Relaxed structures from a DFT study of an interstitial N2 molecule in amorphous In-Ga-Zn oxide (In:Ga:Zn = 5:1:6)

They can include metastable forms and reference structures, such as a clean host or a free molecule. Learned potentials proposed many of the starting structures, and made any amorphous part.

A periodic cell (Ga6In30N2O90Zn36), relaxed in r2SCAN:
164
Lattice="12.7285 0 0 0 12.7285 0 0 0 12.7285" pbc="T T T"
O 8.251 2.99 0.036
O 5.247 7.123 0.228
In 4.833 5.012 0.314
O 11.737 2.41 0.418
Zn 11.293 4.344 0.438
O 0.111 5.488 0.377
O 8.341 5.879 0.379
Ga 12.485 7.358 0.354
In 7.061 10.393 0.451
Zn 3.92 1.402 0.851
Zn 9.259 7.417 1.004
O 11.959 9.983 0.953
O 2.765 5.559 1.131
O 3.41 8.961 1.162
O 2.078 1.209 1.332
O 9.026 10.539 1.28
In 10.774 11.712 1.415
O 9.726 0.85 1.491
Zn 1.308 12.049 1.47
N 3.993 11.675 1.576
O 5.751 1.498 1.691
In 8.261 4.311 1.815
Zn 5.21 8.334 1.796
N 5.063 11.729 1.806
In 7.718 0.674 2.045
O 6.047 4.562 2.043
O 0.573 7.759 2.006
O 10.309 4.069 2.09
O 12.374 0.177 2.254
In 1.034 5.578 2.352
O 6.567 9.595 2.355
In 11.265 2.104 2.495
Zn 2.034 8.988 2.541
O 10.057 7.959 2.677
Zn 11.827 9.033 2.788
O 0.307 3.42 2.901
Zn 8.811 9.531 2.906
O 1.397 10.819 2.989
O 7.866 2.614 3.076
In 1.851 2.067 3.28
O 5.066 7.111 3.296
In 5.702 2.805 3.413
O 3.619 3.085 3.55
Ga 6.268 5.783 3.465
O 8.098 5.792 3.458
O 10.766 10.856 3.559
O 7.819 12.123 3.608
O 12.084 6.056 3.701
Zn 12.58 11.894 3.965
In 10.045 6.28 4.112
O 4.64 11.741 4.224
O 1.858 5.763 4.26
In 6.491 10.652 4.343
O 10.508 1.396 4.38
O 2.888 8.901 4.354
Zn 9.523 12.437 4.417
O 1.643 0.375 4.532
Zn 9.189 2.884 4.497
In 2.774 11.083 4.565
O 5.535 4.649 4.773
Ga 4.394 7.941 4.808
O 8.432 9.594 4.797
In 12.591 4.334 4.884
Zn 0.605 7.191 4.873
O 12.506 8.924 4.861
O 6.023 1.658 5.114
O 10.536 4.296 5.106
In 3.289 4.549 5.069
O 1.442 3.007 5.396
O 5.799 8.939 5.434
In 10.479 9.85 5.532
Zn 4.941 0.22 5.692
O 9.983 7.59 5.82
O 12.194 11.565 5.856
O 4.058 6.594 6.047
O 8.263 3.447 6.104
Ga 1.673 1.287 6.16
Zn 7.909 8.286 6.158
O 9.583 11.793 6.304
O 0.126 5.911 6.447
O 6.186 11.57 6.382
Ga 6.997 2.243 6.525
In 0.63 10.017 6.607
O 2.429 11.107 6.633
O 3.452 1.048 6.769
In 5.758 5.267 6.764
Zn 10.029 3.672 6.921
In 11.204 0.293 7.109
O 7.365 6.631 7.102
O 3.175 4.312 7.178
Zn 5.453 9.995 7.18
In 11.367 7.118 7.35
Zn 3.058 7.614 7.422
O 0.436 1.091 7.478
O 5.848 3.282 7.521
O 11.358 9.306 7.515
Zn 1.397 5.052 7.62
In 7.904 11.636 7.586
O 7.623 0.963 7.691
Zn 4.016 2.599 7.74
O 1.344 8.466 7.66
O 7.639 9.527 7.749
O 10.417 2.076 7.942
O 10.311 5.31 7.998
O 4.57 8.602 8.095
Zn 3.235 12.154 8.089
Zn 8.428 5.673 8.45
Zn 6.195 7.555 8.472
O 5.549 5.714 8.81
O 0.445 3.869 8.863
O 2.175 6.432 8.858
O 10.937 11.905 8.896
O 4.697 11.307 9.051
In 8.676 1.871 9.195
Ga 11.196 10.121 9.199
O 2.581 0.694 9.449
In 0.885 1.933 9.394
O 8.124 3.876 9.365
In 3.68 5.224 9.464
O 11.93 6.961 9.482
O 4.171 3.226 9.578
Zn 6.14 3.676 9.61
In 11.571 4.843 9.619
Zn 7.969 9.536 9.725
In 1.192 8.14 9.765
Zn 4.701 9.477 9.92
O 7.679 11.544 9.855
O 0.045 9.908 10.141
O 8.618 6.51 10.246
O 6.419 8.45 10.163
O 9.856 9.309 10.188
O 6.604 1.606 10.378
Zn 10.296 7.417 10.556
In 5.721 12.316 10.582
Zn 11.332 12.678 10.627
O 9.716 1.165 10.81
O 3.117 8.888 10.836
O 0.305 0.678 11
Zn 3.507 2.199 11.004
Zn 2.187 12.483 11.067
O 10.597 4.369 11.325
In 8.51 4.623 11.346
O 1.706 2.972 11.409
O 6.346 4.888 11.424
O 3.332 5.624 11.425
Zn 8.722 12.258 11.37
In 6.934 7.076 11.654
O 4.078 0.459 11.774
O 1.011 7.965 11.921
O 5.394 10.565 11.869
O 10.458 11.542 11.96
Zn 0.31 10.015 12.067
Zn 1.845 4.643 12.301
Zn 10.01 9.624 12.316
Zn 3.524 10.261 12.343
In 6.41 2.066 12.383
Zn 9.943 1.937 12.541
In 3.07 7.437 12.454
O 10.804 7.681 12.452
O 8.101 8.642 12.505
O 1.813 11.237 12.459
Zn 0.715 1.806 12.624
O 4.515 3.012 12.59
O 7.294 12.605 12.715

A periodic cell (Ga6In30N2O90Zn36), relaxed in HSE06:
164
Lattice="12.7285 0 0 0 12.7285 0 0 0 12.7285" pbc="T T T"
O 8.229 2.998 0.022
O 7.318 12.61 0.007
O 5.253 7.123 0.231
In 4.858 5.017 0.302
O 11.728 2.402 0.402
Zn 11.295 4.336 0.428
O 0.111 5.487 0.391
O 8.345 5.874 0.382
Ga 12.493 7.354 0.354
In 7.072 10.408 0.461
Zn 3.917 1.427 0.847
O 11.957 9.987 0.94
Zn 9.259 7.42 1.001
O 2.768 5.567 1.136
O 3.412 8.958 1.158
O 2.076 1.217 1.343
O 9.037 10.533 1.281
In 10.771 11.711 1.402
O 9.722 0.842 1.479
Zn 1.315 12.046 1.497
N 5 11.709 1.619
O 5.753 1.484 1.701
In 8.262 4.307 1.807
Zn 5.216 8.338 1.8
N 3.926 11.699 1.786
O 6.047 4.563 2.043
O 0.571 7.762 2.007
In 7.729 0.683 2.059
O 10.296 4.032 2.07
O 12.361 0.16 2.24
In 1.036 5.584 2.348
O 6.544 9.64 2.349
In 11.266 2.09 2.471
Zn 2.042 8.989 2.548
O 10.05 7.954 2.685
Zn 11.817 9.034 2.777
O 0.307 3.411 2.891
Zn 8.844 9.557 2.926
O 1.377 10.807 3.02
O 7.852 2.621 3.063
In 1.848 2.073 3.282
O 5.111 7.125 3.306
In 5.697 2.805 3.405
Ga 6.282 5.773 3.465
O 8.111 5.774 3.458
O 3.616 3.079 3.557
O 10.763 10.842 3.567
O 7.819 12.128 3.609
O 12.073 6.046 3.69
Zn 12.571 11.887 3.969
In 10.043 6.285 4.12
O 4.63 11.724 4.237
O 10.497 1.399 4.334
O 1.845 5.748 4.251
O 2.921 8.914 4.345
In 6.489 10.662 4.336
Zn 9.526 12.433 4.433
O 1.634 0.386 4.523
Zn 9.196 2.892 4.473
In 2.767 11.081 4.572
O 5.526 4.66 4.771
Ga 4.415 7.95 4.804
O 8.448 9.609 4.813
In 12.587 4.329 4.86
Zn 0.575 7.17 4.874
O 12.504 8.915 4.886
In 3.285 4.552 5.049
O 6.013 1.679 5.112
O 10.547 4.3 5.103
O 1.417 3.004 5.386
O 5.821 8.947 5.424
In 10.486 9.85 5.547
Zn 4.941 0.229 5.676
O 9.982 7.577 5.826
O 12.183 11.548 5.87
O 4.058 6.61 6.038
O 8.284 3.42 6.094
Ga 1.665 1.289 6.152
Zn 7.901 8.294 6.166
O 9.589 11.801 6.327
O 0.113 5.904 6.449
O 6.19 11.581 6.374
Ga 6.995 2.255 6.521
In 0.625 10.001 6.609
O 2.394 11.12 6.621
O 3.443 1.055 6.764
In 5.73 5.286 6.758
Zn 10.041 3.653 6.91
In 11.22 0.267 7.142
O 3.164 4.316 7.137
O 7.351 6.624 7.111
Zn 5.491 9.986 7.169
In 11.351 7.096 7.35
Zn 3.068 7.618 7.433
O 0.438 1.098 7.479
O 5.853 3.308 7.505
O 11.359 9.281 7.522
Zn 1.386 5.034 7.625
In 7.894 11.655 7.573
O 7.604 0.976 7.699
Zn 4.02 2.622 7.715
O 1.372 8.497 7.694
O 7.633 9.552 7.745
O 10.408 2.046 7.933
O 10.308 5.29 8.001
O 4.586 8.606 8.088
Zn 3.219 12.162 8.084
Zn 8.426 5.659 8.453
Zn 6.191 7.544 8.489
O 5.517 5.717 8.795
O 0.435 3.856 8.888
O 2.172 6.42 8.857
O 10.989 11.881 8.909
O 4.675 11.313 9.062
In 8.676 1.872 9.186
Ga 11.211 10.096 9.208
In 0.894 1.925 9.393
O 8.116 3.862 9.38
O 2.578 0.704 9.45
In 3.674 5.235 9.482
O 11.919 6.941 9.473
O 4.165 3.247 9.56
Zn 6.133 3.688 9.602
In 11.561 4.836 9.617
Zn 7.968 9.552 9.715
In 1.192 8.124 9.771
O 7.674 11.555 9.841
Zn 4.697 9.473 9.904
O 8.616 6.507 10.246
O 6.426 8.454 10.167
O 9.856 9.306 10.187
O 0.046 9.872 10.16
O 6.586 1.583 10.393
Zn 10.293 7.416 10.564
In 5.71 12.312 10.568
Zn 11.332 12.68 10.637
O 9.711 1.171 10.796
O 3.128 8.862 10.84
O 0.311 0.685 10.994
Zn 3.53 2.218 10.998
Zn 2.203 12.506 11.088
O 10.584 4.387 11.316
In 8.498 4.633 11.348
O 1.726 2.971 11.424
O 6.348 4.939 11.41
O 3.339 5.627 11.435
Zn 8.715 12.27 11.357
In 6.939 7.093 11.659
O 4.083 0.473 11.775
O 1.026 7.945 11.923
O 5.415 10.585 11.87
O 10.447 11.55 11.96
Zn 0.352 10.009 12.08
Zn 1.855 4.646 12.312
Zn 10.022 9.627 12.317
Zn 3.543 10.234 12.328
In 6.418 2.02 12.395
Zn 9.922 1.939 12.537
In 3.08 7.429 12.466
O 10.814 7.68 12.458
O 8.094 8.648 12.518
O 1.848 11.241 12.479
Zn 0.714 1.814 12.621
O 4.556 3.019 12.587

A periodic cell (Ga6In30O90Zn36), relaxed in r2SCAN:
162
Lattice="12.7285 0 0 0 12.7285 0 0 0 12.7285" pbc="T T T"
O 8.232 2.987 0.029
O 5.218 7.119 0.234
In 4.806 4.989 0.306
Ga 12.462 7.355 0.348
O 11.741 2.398 0.405
Zn 11.282 4.33 0.427
O 0.088 5.487 0.37
O 8.326 5.891 0.378
In 7.029 10.435 0.462
Zn 3.974 1.193 0.897
Zn 9.229 7.438 1.018
O 11.996 10.011 0.977
O 2.746 5.557 1.124
O 3.375 8.982 1.159
O 2.106 1.149 1.337
O 9.013 10.551 1.283
In 10.778 11.713 1.392
O 9.73 0.847 1.474
Zn 1.288 12.027 1.478
O 5.739 1.369 1.73
In 8.253 4.313 1.806
Zn 5.165 8.355 1.792
O 6.031 4.544 2.036
O 0.556 7.747 2
In 7.735 0.652 2.058
O 10.299 4.054 2.077
O 12.363 0.175 2.262
In 1.021 5.571 2.348
O 6.389 9.736 2.309
In 11.257 2.1 2.487
Zn 2.01 8.975 2.54
O 10.058 7.97 2.679
Zn 11.842 9.032 2.793
O 0.305 3.408 2.888
Zn 8.924 9.628 2.952
O 1.38 10.809 2.99
O 7.849 2.608 3.054
In 1.85 2.051 3.259
O 5.072 7.115 3.283
In 5.677 2.783 3.379
O 8.085 5.788 3.449
Ga 6.252 5.768 3.457
O 3.603 3.076 3.561
O 10.738 10.843 3.568
O 7.839 12.11 3.621
O 12.066 6.044 3.697
O 4.608 11.835 3.994
Zn 12.576 11.903 3.975
In 10.027 6.295 4.113
O 1.849 5.764 4.256
O 2.88 8.901 4.339
In 6.422 10.676 4.264
O 10.491 1.411 4.374
Zn 9.529 12.447 4.44
O 1.613 0.377 4.527
Zn 9.16 2.89 4.487
In 2.806 11.09 4.506
O 5.517 4.645 4.768
Ga 4.374 7.927 4.793
O 8.399 9.602 4.793
In 12.563 4.322 4.875
Zn 0.587 7.176 4.873
O 12.5 8.913 4.855
O 6.013 1.664 5.089
O 10.507 4.301 5.102
In 3.267 4.538 5.078
O 1.42 3.016 5.393
O 5.762 8.961 5.399
Zn 4.877 0.238 5.565
In 10.458 9.843 5.561
O 9.967 7.597 5.823
O 12.177 11.558 5.859
O 4.041 6.585 6.04
O 8.23 3.45 6.097
Zn 7.841 8.303 6.132
Ga 1.648 1.296 6.15
O 6.089 11.581 6.302
O 9.564 11.791 6.321
O 0.102 5.901 6.447
Ga 6.96 2.246 6.515
In 0.647 10.014 6.571
O 2.464 11.084 6.579
O 3.435 1.05 6.733
In 5.75 5.262 6.757
Zn 9.996 3.671 6.915
In 11.194 0.287 7.128
O 7.341 6.646 7.101
Zn 5.393 10.001 7.144
O 3.145 4.298 7.193
In 11.347 7.114 7.353
Zn 3.036 7.6 7.415
O 0.424 1.098 7.481
O 5.815 3.277 7.522
O 11.356 9.3 7.519
In 7.821 11.645 7.52
Zn 1.365 5.041 7.626
O 7.572 0.962 7.685
O 1.336 8.477 7.661
O 7.574 9.552 7.721
Zn 3.99 2.578 7.753
O 10.376 2.069 7.929
O 10.285 5.305 7.997
Zn 3.233 12.15 8.046
O 4.543 8.598 8.083
Zn 8.404 5.679 8.451
Zn 6.16 7.553 8.477
O 5.524 5.708 8.802
O 0.43 3.859 8.884
O 2.153 6.428 8.855
O 10.961 11.902 8.907
O 4.695 11.298 9.015
In 8.644 1.861 9.19
Ga 11.191 10.115 9.202
O 2.577 0.657 9.426
In 0.905 1.924 9.404
O 8.097 3.873 9.361
In 3.655 5.205 9.452
O 11.907 6.951 9.485
O 4.145 3.202 9.599
Zn 6.115 3.667 9.617
In 11.544 4.832 9.618
Zn 7.938 9.554 9.689
In 1.182 8.143 9.764
O 7.659 11.556 9.83
Zn 4.662 9.478 9.905
O 8.591 6.516 10.248
O 6.394 8.466 10.161
O 9.823 9.307 10.164
O 0.03 9.899 10.161
O 6.585 1.603 10.384
In 5.703 12.317 10.545
Zn 10.274 7.418 10.555
Zn 11.335 12.679 10.635
O 9.71 1.162 10.799
O 3.096 8.907 10.841
O 0.315 0.663 11.008
Zn 3.517 2.219 11.083
Zn 2.191 12.465 11.056
O 10.566 4.362 11.323
In 8.477 4.627 11.344
Zn 8.712 12.254 11.342
O 1.702 2.963 11.425
O 6.316 4.897 11.421
O 3.316 5.617 11.417
In 6.907 7.092 11.66
O 4.066 0.425 11.77
O 0.997 7.956 11.92
O 5.383 10.604 11.877
O 10.442 11.527 11.947
Zn 0.332 10.005 12.082
Zn 1.817 4.652 12.293
Zn 9.952 9.625 12.287
In 6.406 2.02 12.409
In 3.063 7.449 12.44
Zn 3.56 10.306 12.409
Zn 9.934 1.943 12.528
O 10.781 7.709 12.453
O 8.063 8.66 12.527
O 1.839 11.242 12.482
Zn 0.727 1.783 12.637
O 4.521 2.95 12.671
O 7.306 12.616 12.711
